Relaxed structures from a DFT study of an As vacancy near the interface of Al2O3 on cation-terminated In0.5Ga0.5As(001)

They can include metastable forms and reference structures, such as a clean host or a free molecule. Learned potentials proposed many of the starting structures, and made any amorphous part.

A periodic cell (Al58As47Ga28H2In28O98, charge -2, net moment 1 μB), relaxed in r2SCAN:
261
Lattice="11.849 0 0 0 11.7451 0 0.4268 0.5867 31.418" pbc="T T T"
In 6.581 5.598 0.065
In 0.498 0.19 0.168
O 7.952 10.739 0.157
In 6.377 0.583 0.306
Ga 3.154 3.221 0.448
In 11.367 6.726 0.391
Ga 9.018 9.403 0.91
Ga 3.087 9.331 1.009
As 10.173 4.741 1.598
As 4.785 4.538 1.776
As 7.624 7.536 1.757
As 1.761 1.766 1.882
As 1.691 7.545 1.855
As 4.684 10.908 1.916
As 10.514 10.963 1.987
In 0.066 3.409 3.04
In 6.591 2.743 3.123
Ga 3.267 6.064 3.205
Ga 9.066 6.152 3.245
In 6.11 9.113 3.23
In 0.154 9.216 3.329
Ga 3.156 0.435 3.399
Ga 8.899 0.59 3.389
As 1.79 4.671 4.633
As 4.595 1.88 4.74
As 10.443 1.957 4.74
As 7.685 4.657 4.677
As 4.463 7.679 4.681
As 10.392 7.676 4.715
As 7.711 10.581 4.724
As 1.817 10.615 4.775
In 0.151 0.371 6.14
In 0.202 6.185 6.096
In 6.079 6.157 6.093
In 6.07 0.282 6.185
Ga 3.146 3.27 6.161
Ga 9.064 3.334 6.219
Ga 3.124 9.116 6.211
Ga 9.052 9.123 6.193
As 1.768 1.805 7.635
As 7.685 1.79 7.63
As 4.481 4.743 7.63
As 7.659 7.638 7.616
As 1.74 7.65 7.641
As 10.407 10.622 7.621
As 10.454 4.767 7.655
As 4.486 10.573 7.677
Ga 3.106 0.315 9.093
Ga 9.032 0.324 9.09
In 0.151 3.246 9.115
In 6.079 3.256 9.088
Ga 3.108 6.184 9.086
Ga 9.049 6.206 9.082
In 0.122 9.127 9.088
In 6.068 9.086 9.12
As 7.683 4.744 10.548
As 1.713 10.602 10.548
As 4.467 1.792 10.559
As 10.39 1.771 10.576
As 1.729 4.75 10.57
As 4.461 7.61 10.58
As 10.392 7.647 10.585
As 7.67 10.581 10.559
In 6.093 0.337 12.017
Ga 3.085 3.268 11.995
Ga 9.031 3.274 12.007
Ga 3.038 9.077 11.965
Ga 8.999 9.093 12.029
In 11.965 0.288 12.056
In 6.088 6.173 12.06
In 11.98 6.182 12.084
As 4.43 10.541 13.348
As 1.681 1.857 13.46
As 7.661 1.856 13.488
As 4.464 4.689 13.487
As 10.393 4.681 13.55
As 10.348 10.533 13.498
As 7.67 7.634 13.565
As 1.697 7.687 13.559
Ga 3.092 0.306 14.722
Ga 9.009 0.327 14.883
Ga 3.078 6.14 14.923
In 6.008 9.178 14.902
In 5.984 3.209 15.015
Ga 9.037 6.119 15.047
In 11.975 3.253 15.097
In 11.803 9.01 15.063
As 1.629 10.716 16.185
As 4.489 1.498 16.33
As 7.471 10.819 16.311
As 4.501 7.596 16.382
As 10.39 1.626 16.486
As 7.668 4.574 16.517
As 1.802 4.738 16.494
As 10.357 7.485 16.688
Ga 2.871 9.055 17.42
Ga 8.728 9.153 17.487
Ga 3.064 2.93 17.616
In 6.413 6.458 17.78
In 0.44 0.495 17.981
Ga 8.921 2.883 18.003
O 1.515 7.981 18.162
In 6.087 0.453 18.279
In 0.405 6.165 18.271
O 7.359 8.183 18.391
O 1.618 2.136 18.593
O 7.904 1.566 18.933
O 4.34 3.332 18.951
H 9.707 3.776 19.007
O 2.759 10.036 19.101
O 8.711 10.181 19.146
O 3.393 6.029 19.519
O 4.31 0.702 19.625
Al 1.326 8.956 19.594
O 5.668 10.197 19.731
O 0.744 4.629 19.799
Al 4.597 4.843 19.783
O 6.094 5.826 19.793
Al 7.184 9.304 19.761
O 11.474 9.331 19.843
O 11.661 11.755 19.917
Al 1.158 2.962 20.079
Al 10.178 10.639 20.108
Al 4.012 10.782 20.14
O 11.82 6.991 20.526
Al 4.375 2.254 20.565
Al 8.051 1.495 20.735
O 6.292 2.21 20.902
O 11.485 2.494 20.865
Al 3.109 6.827 20.991
O 2.28 8.337 20.962
O 9.606 0.502 21.11
O 2.613 2.927 21.091
O 7.209 8.21 21.205
Al 0.478 5.529 21.262
O 4.767 4.035 21.382
Al 6.214 6.714 21.354
Al 11.005 8.355 21.357
O 9.596 9.58 21.446
O 8.587 3.11 21.517
Al 11.451 0.803 21.573
O 3.176 10.648 21.816
Al 6.727 3.699 21.91
O 7.379 11.937 21.902
Al 10.314 3.288 21.973
O 2.151 5.676 22.015
O 4.565 6.923 21.987
O 4.321 1.236 22.183
O 10.964 4.924 22.241
O 1.241 0.937 22.382
Al 3.087 4.075 22.428
O 6.932 5.446 22.374
O 9.883 7.403 22.476
Al 8.489 8.565 22.502
O 0.339 9.057 22.536
Al 2.158 9.268 22.48
Al 6.011 1.105 22.569
Al 9.01 11.479 22.788
Al 2.881 12.152 22.792
O 10.89 11.452 23.023
O 11.004 2.405 23.344
O 6.542 2.704 23.361
Al 10.247 6.029 23.484
O 1.603 3.741 23.572
O 2.911 8.121 23.628
O 4.153 4.729 23.724
O 8.544 9.969 23.686
Al 1.005 2.067 23.786
Al 3.812 6.555 23.775
Al 11.796 10.216 23.838
O 8.866 1.151 23.945
O 7.627 7.676 23.85
Al 7.22 5.991 24.073
O 1.764 10.31 24.112
O 6.188 0.456 24.327
O 8.932 5.167 24.263
O 2.782 1.288 24.351
O 11.707 6.359 24.455
Al 7.361 1.758 24.578
Al 1.146 5.106 24.659
O 5.301 6.81 24.697
Al 10.305 1.693 24.946
Al 2.375 8.941 25.104
Al 8.173 8.926 25.106
O 12.089 1.419 25.24
O 2.563 5.998 25.172
O 10.975 9.533 25.239
Al 5.022 4.585 25.261
O 6.772 4.755 25.266
O 6.34 9.514 25.364
O 9.454 7.546 25.615
Al 8.537 4.133 25.728
Al 11.364 7.738 25.745
Al 6.073 11.201 25.771
Al 3.682 1.392 25.868
O 10.248 3.366 25.917
Al 5.378 8.141 25.877
O 7.86 2.495 26.049
O 4.549 2.99 26.01
O 1.057 4.284 26.24
O 1.202 8.312 26.235
O 3.7 8.698 26.231
O 9.735 12.232 26.284
O 4.555 11.715 26.457
O 8.55 9.686 26.708
Al 10.245 10.484 26.705
Al 0.719 0.972 26.828
O 4.421 5.362 26.842
Al 2.565 5.202 26.901
O 2.388 1.362 27.128
O 11.102 6.476 27.103
Al 9.341 6.63 27.112
O 6.495 7.46 27.11
O 12.079 11.104 27.069
O 6.937 11.995 27.135
Al 11.528 3.63 27.162
O 8.599 5.05 27.271
Al 8.411 1.251 27.396
Al 2.581 8.087 27.623
Al 4.679 3.58 27.78
O 11.57 1.996 27.885
O 1.871 6.472 27.955
Al 5.467 6.343 28.149
Al 7.585 8.838 28.06
O 2.949 3.931 28.224
O 10.775 9.401 28.199
Al 5.49 11.85 28.345
O 4.789 1.947 28.439
O 5.981 9.723 28.434
O 6.014 4.613 28.476
Al 12.083 6.196 28.523
O 8.815 7.464 28.504
O 4.113 7.562 28.474
O 8.278 2.654 28.636
Al 12.213 10.29 28.603
Al 7.74 4.32 28.661
O 12.067 4.432 28.739
Al 3.123 1.43 28.767
O 1.917 9.406 28.767
O 9.274 12.06 28.789
O 3.768 11.557 29.071
Al 10.769 1.16 29.278
Al 5.188 8.548 29.493
Al 9.954 8.475 29.506
O 8.397 9.518 29.534
Al 1.738 3.789 29.564
O 11.378 7.173 29.738
O 11.938 11.63 29.737
O 6.177 7.095 29.756
Al 8.122 11.183 29.85
O 6.551 11.971 29.789
O 1.91 2.039 29.871
Al 2.97 10.292 29.899
O 8.136 4.67 30.356
O 10.416 2.239 30.586
Ga 8.665 2.789 30.635
O 4.184 9.287 30.695
O 2.25 4.685 30.935
H 4.555 2.887 31.001
O 10.494 8.96 31.168
O 2.228 10.849 31.37

A periodic cell (Al58As47Ga28H2In28O98, charge +3), relaxed in r2SCAN:
261
Lattice="11.849 0 0 0 11.7451 0 0.4268 0.5867 31.418" pbc="T T T"
O 7.945 10.778 0.204
In 11.444 6.761 0.257
In 6.137 0.135 0.509
Ga 2.671 3.548 0.729
Ga 2.932 9.211 0.914
Ga 9.002 9.373 0.865
H 6.453 1.728 1.4
As 4.6 4.821 1.485
As 10.364 4.705 1.577
As 7.622 7.487 1.731
As 1.605 7.448 1.823
As 1.73 1.624 1.857
As 10.673 10.773 1.89
As 4.498 10.598 2.048
In 5.835 3.182 3.109
In 0.062 3.176 3.151
Ga 3.115 6.047 3.233
Ga 8.94 6.028 3.204
In 6.026 8.883 3.293
In 0.128 9.025 3.356
Ga 3.066 0.259 3.451
Ga 9.404 11.681 3.667
As 7.614 4.473 4.584
As 1.722 4.577 4.644
As 4.393 7.508 4.746
As 10.337 7.48 4.681
As 7.652 10.396 4.729
As 4.492 1.706 4.771
As 10.394 1.794 4.79
As 1.727 10.473 4.811
In 6.048 5.994 6.138
In 6.094 0.188 6.227
Ga 3.075 3.173 6.205
Ga 8.96 3.162 6.249
In 0.142 6.071 6.167
Ga 9.012 8.931 6.223
In 0.139 0.226 6.267
Ga 3.08 9.014 6.261
As 4.439 4.611 7.649
As 10.371 4.622 7.634
As 7.608 7.497 7.629
As 10.35 10.463 7.634
As 1.737 1.712 7.674
As 7.644 1.677 7.688
As 1.699 7.548 7.659
As 4.466 10.482 7.661
Ga 3.094 0.217 9.135
Ga 9.016 0.189 9.143
Ga 3.079 6.09 9.117
Ga 9.012 6.084 9.116
In 6.037 8.994 9.146
In 11.943 9.018 9.144
In 6.03 3.156 9.158
In 11.95 3.154 9.156
As 4.436 1.687 10.593
As 10.371 1.658 10.597
As 7.646 4.649 10.573
As 1.694 4.666 10.568
As 4.441 7.516 10.589
As 10.361 7.528 10.589
As 1.69 10.513 10.559
As 7.641 10.475 10.576
Ga 3.055 3.194 12.015
Ga 9.015 3.185 12.033
Ga 3.031 9.002 11.988
Ga 8.988 8.992 12.049
In 6.085 0.25 12.056
In 6.075 6.101 12.11
In 11.97 6.101 12.117
In 11.97 11.954 12.111
As 4.419 10.467 13.361
As 1.678 1.798 13.488
As 7.652 1.78 13.497
As 4.433 4.619 13.494
As 10.335 10.443 13.5
As 10.38 4.602 13.551
As 1.687 7.623 13.556
As 7.672 7.561 13.587
Ga 3.102 11.997 14.743
Ga 3.079 6.103 14.936
In 6.007 9.114 14.916
Ga 9.018 12.007 14.891
In 5.991 3.167 15.025
In 11.951 3.191 15.125
Ga 9.041 6.04 15.069
In 11.827 8.968 15.087
As 1.633 10.691 16.188
As 4.508 1.454 16.334
As 7.474 10.76 16.297
As 4.512 7.542 16.386
As 10.388 1.55 16.491
As 7.668 4.528 16.522
As 1.785 4.705 16.478
As 10.388 7.421 16.683
Ga 2.921 9.053 17.405
Ga 8.772 9.113 17.491
Ga 3.088 2.914 17.618
In 6.451 6.438 17.785
In 0.47 0.478 18.003
Ga 8.904 2.809 17.989
O 1.531 8.017 18.132
In 6.098 0.399 18.279
In 0.514 6.197 18.286
O 7.388 8.171 18.379
O 1.635 2.136 18.573
O 7.859 1.508 18.913
O 4.354 3.358 18.928
H 9.688 3.689 18.997
O 2.817 10.046 19.068
O 8.756 10.18 19.106
O 3.381 6.055 19.495
O 4.349 0.73 19.592
Al 1.354 9.002 19.567
O 5.737 10.277 19.648
O 0.749 4.648 19.749
Al 7.229 9.319 19.737
Al 4.591 4.871 19.766
O 6.09 5.852 19.781
O 11.499 9.355 19.802
O 11.692 11.773 19.932
Al 1.177 2.98 20.053
Al 10.203 10.666 20.098
Al 4.047 10.814 20.122
O 11.827 6.997 20.459
Al 4.395 2.28 20.553
Al 8.044 1.512 20.729
O 11.498 2.522 20.818
O 6.299 2.244 20.887
O 2.289 8.36 20.93
Al 3.123 6.855 20.975
O 9.608 0.527 21.087
O 2.627 2.967 21.069
Al 0.499 5.548 21.227
O 7.218 8.25 21.187
Al 6.229 6.75 21.337
Al 11.024 8.373 21.315
O 4.777 4.071 21.364
O 9.619 9.595 21.414
O 8.596 3.137 21.483
Al 11.466 0.852 21.578
O 3.211 10.664 21.783
Al 10.327 3.317 21.922
Al 6.742 3.741 21.879
O 7.38 11.979 21.918
O 2.16 5.703 21.989
O 4.58 6.962 21.971
O 4.328 1.255 22.164
O 10.995 4.944 22.208
O 6.96 5.487 22.35
O 1.274 0.968 22.371
Al 3.116 4.114 22.411
Al 2.177 9.293 22.444
O 9.908 7.428 22.452
Al 8.515 8.602 22.483
O 0.357 9.085 22.501
Al 6.013 1.153 22.575
Al 9.018 11.533 22.78
Al 2.901 12.153 22.793
O 10.899 11.499 23.015
O 11.039 2.414 23.275
O 6.545 2.764 23.342
Al 10.301 6.054 23.444
O 1.647 3.786 23.585
O 2.918 8.15 23.61
O 4.182 4.784 23.708
O 8.575 10.015 23.666
Al 1.048 2.114 23.753
Al 3.852 6.608 23.754
O 7.628 7.735 23.836
Al 11.819 10.257 23.79
O 8.882 1.211 23.936
Al 7.297 6.032 24.032
O 1.795 10.365 24.059
O 8.978 5.225 24.24
O 6.195 0.539 24.366
O 2.83 1.307 24.352
O 11.751 6.401 24.432
Al 7.38 1.84 24.555
Al 1.201 5.158 24.662
O 5.299 6.859 24.731
Al 10.349 1.745 24.884
Al 2.401 9.008 25.067
Al 8.193 8.991 25.084
O 12.13 1.521 25.226
Al 5.068 4.666 25.239
O 2.631 6.032 25.206
O 11.023 9.591 25.218
O 6.819 4.832 25.254
O 6.374 9.604 25.388
O 9.469 7.63 25.589
Al 8.57 4.192 25.703
Al 11.392 7.797 25.688
O 10.273 3.421 25.834
Al 6.127 11.292 25.815
Al 3.732 1.468 25.851
Al 5.399 8.223 25.855
O 7.862 2.562 26.04
O 4.59 3.067 26.032
O 1.239 8.356 26.206
O 3.727 8.808 26.208
O 9.796 0.553 26.265
O 1.09 4.37 26.271
O 4.631 11.842 26.553
O 8.592 9.77 26.698
Al 10.297 10.551 26.659
Al 0.76 1.068 26.807
Al 2.628 5.269 26.905
O 4.521 5.392 26.901
O 12.124 11.194 27.034
O 2.436 1.457 27.134
Al 11.51 3.709 27.09
O 11.114 6.566 27.061
Al 9.347 6.713 27.074
O 6.539 7.574 27.109
O 7.005 12.072 27.213
Al 8.504 1.326 27.339
O 8.671 5.112 27.254
Al 2.603 8.163 27.571
Al 4.782 3.675 27.784
O 11.629 2.113 27.872
O 1.914 6.538 27.967
Al 7.616 8.949 28.032
Al 5.575 6.387 28.108
O 10.813 9.498 28.207
O 3.005 4.02 28.272
Al 12.108 6.271 28.44
O 4.16 7.62 28.415
Al 5.531 11.974 28.36
O 4.863 2.077 28.534
O 8.776 2.711 28.508
O 6.205 4.637 28.523
O 8.83 7.548 28.486
O 6.024 9.849 28.488
Al 12.223 10.434 28.581
Al 3.186 1.552 28.743
Al 7.962 4.233 28.654
O 12.014 4.513 28.734
O 1.928 9.511 28.723
O 9.306 12.093 28.808
O 3.822 11.688 29.136
Al 10.639 1.43 29.212
Al 5.191 8.618 29.433
Al 1.703 3.866 29.493
Al 9.969 8.553 29.452
O 8.413 9.595 29.568
O 6.193 7.171 29.729
O 11.369 7.189 29.694
O 11.865 11.814 29.684
Al 2.993 10.373 29.833
Al 8.156 11.281 29.839
O 2.026 2.161 29.917
O 6.585 12.126 29.884
O 8.439 4.799 30.344
O 10.748 2.435 30.689
O 4.158 9.315 30.654
O 1.975 4.804 30.941
Ga 9.954 3.989 31.096
O 10.477 8.924 31.163
In 7.177 6.346 31.302
O 2.169 10.851 31.308
In 0.934 0.87 31.381

A periodic cell (Al58As47Ga28H2In28O98, charge +3), relaxed in r2SCAN:
261
Lattice="11.849 0 0 0 11.7451 0 0.4268 0.5867 31.418" pbc="T T T"
In 6.611 5.73 0.036
In 0.603 0.217 0.078
O 7.8 10.679 0.191
In 11.247 6.572 0.316
In 5.713 11.152 0.263
Ga 3.036 3.246 0.385
Ga 8.94 9.318 0.892
Ga 2.894 9.103 0.991
As 10.067 4.572 1.532
As 4.522 4.83 1.587
As 1.504 7.367 1.809
As 7.587 7.492 1.805
As 1.715 1.761 1.863
As 10.606 10.77 1.859
As 4.366 10.528 2.275
In 11.835 3.325 3.036
Ga 9.014 6.042 3.219
Ga 3.054 6.083 3.267
In 0.106 9.04 3.331
In 6.071 8.851 3.431
Ga 2.896 0.417 3.49
In 5.707 3.519 3.464
Ga 9.411 11.744 3.67
As 1.679 4.584 4.66
As 7.656 4.619 4.739
As 10.329 7.54 4.724
As 4.443 1.733 4.834
As 10.404 1.87 4.767
As 4.341 7.532 4.811
As 1.686 10.5 4.823
As 7.659 10.467 4.766
In 0.135 6.103 6.178
In 6.08 0.229 6.268
In 0.097 0.281 6.264
Ga 3.019 3.207 6.253
Ga 8.971 3.175 6.295
In 6.023 6.084 6.252
Ga 9.013 8.991 6.255
Ga 3.051 9.062 6.295
As 1.697 1.733 7.711
As 7.631 1.714 7.728
As 4.404 4.642 7.692
As 10.369 4.662 7.667
As 1.679 7.582 7.688
As 7.61 7.579 7.691
As 4.443 10.524 7.692
As 10.343 10.515 7.668
Ga 3.058 6.127 9.147
Ga 9.006 6.12 9.14
Ga 9.002 0.226 9.173
Ga 3.073 0.253 9.16
In 6.011 3.193 9.185
In 11.931 3.193 9.187
In 6.015 9.05 9.189
In 11.929 9.054 9.164
As 4.422 1.718 10.616
As 10.357 1.692 10.625
As 1.683 4.696 10.598
As 7.636 4.682 10.594
As 4.429 7.548 10.615
As 10.353 7.564 10.614
As 1.678 10.54 10.584
As 7.632 10.516 10.612
Ga 3.046 3.224 12.033
Ga 9.003 3.216 12.05
Ga 3.019 9.029 12.005
In 11.958 0.238 12.125
In 6.073 0.288 12.077
In 6.066 6.132 12.124
In 11.959 6.132 12.133
Ga 8.978 9.021 12.068
As 4.412 10.492 13.372
As 1.671 1.822 13.502
As 7.645 1.81 13.515
As 4.429 4.644 13.509
As 10.327 10.47 13.517
As 10.373 4.629 13.565
As 1.681 7.645 13.573
As 7.668 7.584 13.604
Ga 3.095 12.018 14.746
Ga 9.013 0.29 14.898
Ga 3.074 6.124 14.943
In 5.999 9.136 14.919
In 5.984 3.19 15.035
In 11.946 3.214 15.129
Ga 9.037 6.059 15.077
In 11.819 8.986 15.09
As 1.632 10.703 16.187
As 4.508 1.466 16.335
As 7.476 10.774 16.3
As 4.512 7.56 16.389
As 10.384 1.575 16.499
As 7.669 4.541 16.529
As 1.788 4.717 16.483
As 10.389 7.434 16.689
Ga 2.922 9.068 17.399
Ga 8.773 9.122 17.484
Ga 3.091 2.923 17.615
In 6.449 6.451 17.774
In 0.468 0.49 17.985
Ga 8.904 2.832 17.995
O 1.541 8.023 18.133
In 6.107 0.408 18.266
In 0.515 6.207 18.277
O 7.391 8.178 18.375
O 1.638 2.14 18.57
O 7.865 1.52 18.918
O 4.366 3.36 18.923
H 9.682 3.705 19.015
O 2.819 10.059 19.067
O 8.756 10.187 19.106
O 3.384 6.05 19.487
O 4.365 0.735 19.595
Al 1.362 9.011 19.562
O 5.739 10.276 19.65
O 0.746 4.649 19.747
Al 7.229 9.324 19.728
Al 4.602 4.874 19.756
O 6.097 5.858 19.773
O 11.504 9.358 19.792
O 11.692 11.775 19.918
Al 1.181 2.983 20.047
Al 10.207 10.666 20.084
Al 4.056 10.818 20.115
Al 4.409 2.287 20.544
O 11.84 7.005 20.457
Al 8.056 1.519 20.727
O 11.511 2.522 20.834
O 6.315 2.252 20.899
O 2.301 8.368 20.926
Al 3.127 6.858 20.961
O 9.62 0.534 21.093
O 2.636 2.962 21.056
Al 0.503 5.553 21.219
O 7.225 8.255 21.181
Al 6.235 6.753 21.324
Al 11.035 8.381 21.304
O 4.785 4.074 21.356
O 9.633 9.606 21.411
O 8.607 3.141 21.493
Al 11.475 0.84 21.556
O 3.224 10.672 21.782
Al 10.337 3.322 21.928
Al 6.758 3.747 21.883
O 7.395 11.99 21.926
O 2.165 5.708 21.985
O 4.585 6.959 21.957
O 4.346 1.273 22.164
O 11.001 4.952 22.207
O 6.964 5.492 22.345
O 1.278 0.962 22.361
Al 3.124 4.112 22.388
O 9.916 7.436 22.437
Al 2.193 9.298 22.441
Al 8.524 8.607 22.466
O 0.37 9.099 22.486
Al 6.032 1.17 22.574
Al 9.027 11.543 22.782
Al 2.918 12.167 22.772
O 10.906 11.515 23.027
O 11.037 2.443 23.303
O 6.566 2.775 23.358
Al 10.292 6.064 23.434
O 1.654 3.775 23.552
O 2.942 8.154 23.601
Al 1.046 2.113 23.732
O 4.181 4.775 23.693
Al 3.856 6.599 23.731
O 8.584 10.02 23.656
O 7.652 7.731 23.825
Al 11.834 10.259 23.78
O 8.881 1.211 23.97
Al 7.268 6.04 24.032
O 1.801 10.347 24.074
O 8.978 5.225 24.237
O 2.844 1.284 24.345
O 6.205 0.549 24.369
O 11.75 6.405 24.415
Al 7.382 1.853 24.589
Al 1.196 5.156 24.608
O 5.333 6.841 24.683
Al 10.363 1.729 24.887
Al 2.414 8.984 25.069
Al 8.221 8.98 25.062
O 12.145 1.494 25.203
Al 5.066 4.64 25.214
O 6.816 4.807 25.24
O 2.609 6.04 25.159
O 11.04 9.58 25.203
O 6.397 9.577 25.369
O 9.491 7.628 25.571
Al 8.577 4.201 25.688
Al 11.412 7.782 25.682
Al 3.775 1.428 25.826
Al 5.42 8.195 25.824
Al 6.183 11.264 25.787
O 10.265 3.393 25.884
O 4.601 3.042 25.989
O 7.878 2.57 26.097
O 1.09 4.343 26.209
O 1.249 8.355 26.222
O 3.746 8.745 26.206
O 9.823 0.541 26.287
O 4.678 11.79 26.528
Al 10.319 10.518 26.639
O 8.606 9.763 26.67
Al 0.827 1.006 26.75
O 4.462 5.389 26.843
Al 2.598 5.242 26.856
O 12.153 11.155 27.034
O 2.485 1.382 27.104
Al 11.563 3.656 27.075
O 11.121 6.548 27.053
Al 9.363 6.725 27.06
O 6.505 7.542 27.108
O 8.619 5.15 27.216
O 7.057 12.063 27.187
Al 8.543 1.338 27.354
Al 2.627 8.116 27.575
Al 4.71 3.65 27.741
O 11.693 2.038 27.835
O 1.91 6.497 27.938
Al 7.625 8.947 28.013
Al 5.492 6.394 28.106
O 2.957 3.952 28.209
O 10.84 9.456 28.176
Al 5.527 11.966 28.274
O 4.86 2.035 28.438
Al 12.107 6.239 28.445
O 6.056 4.663 28.493
O 4.14 7.6 28.476
O 8.824 7.551 28.466
O 6.029 9.804 28.476
Al 0.458 10.305 28.535
Al 7.775 4.418 28.586
Al 3.187 1.523 28.737
O 8.617 2.865 28.669
O 12.005 4.467 28.702
O 2.018 9.458 28.734
O 9.366 12.22 28.834
Al 10.944 1.176 29.197
O 3.862 11.671 29.154
Al 9.98 8.53 29.445
Al 1.697 3.814 29.499
Al 5.224 8.585 29.459
O 8.474 9.655 29.476
O 11.393 7.194 29.68
O 12.023 11.619 29.72
O 1.944 2.07 29.85
O 6.206 7.135 29.752
Al 8.226 11.318 29.813
O 6.617 12.107 29.766
Al 3.048 10.35 29.87
Ga 9.483 3.445 30.317
O 8.292 4.849 30.283
O 10.771 2.27 30.586
O 4.288 9.373 30.719
O 2.102 4.691 30.924
H 4.492 2.965 30.983
O 10.387 8.846 31.18
O 2.245 10.809 31.351
